Relaxed structures from a DFT study of gaseous Mg(SMe)2; name: bis(methanethiolato)magnesium

They can include metastable forms and fragments. An ion may have rearranged or come apart. Learned potentials proposed many of the starting structures.

The neutral form of Mg(SMe)2 (2 C, 6 H, 1 Mg and 2 S atoms, singlet), relaxed in ωB97X-D3(BJ):
11
pbc="F F F"
Mg -0.533 -0.877 -0.255
C 2.622 -1.346 -0.025
S 1.122 -2.126 0.673
H 2.651 -1.422 -1.112
H 2.71 -0.3 0.269
H 3.482 -1.883 0.375
C -2.419 1.68 0.122
S -2.162 0.414 -1.172
H -2.761 1.239 1.059
H -1.517 2.265 0.303
H -3.195 2.357 -0.236

The cation of Mg(SMe)2 (2 C, 6 H, 1 Mg and 2 S atoms, charge +1, doublet), relaxed in ωB97X-D3(BJ):
11
pbc="F F F"
Mg 0.012 -0.6 -0.085
C 3.239 -0.179 0.135
S 1.693 0.689 0.592
H 4.05 0.467 0.469
H 3.326 -1.135 0.646
H 3.322 -0.31 -0.942
C -3.188 0.344 -0.146
S -2.343 -1.169 -0.59
H -2.6 1.233 -0.373
H -3.353 0.297 0.939
H -4.155 0.363 -0.646

The anion of Mg(SMe)2 (2 C, 6 H, 1 Mg and 2 S atoms, charge -1, doublet), relaxed in ωB97X-D3(BJ):
11
pbc="F F F"
Mg -0.73 -1.293 0.76
C 2.336 -1.185 -0.229
S 1.341 -2.46 0.62
H 1.99 -1.03 -1.252
H 2.285 -0.227 0.292
H 3.38 -1.507 -0.261
C -2.242 1.588 0.033
S -0.577 0.887 -0.201
H -2.926 0.866 0.485
H -2.196 2.466 0.683
H -2.659 1.896 -0.929
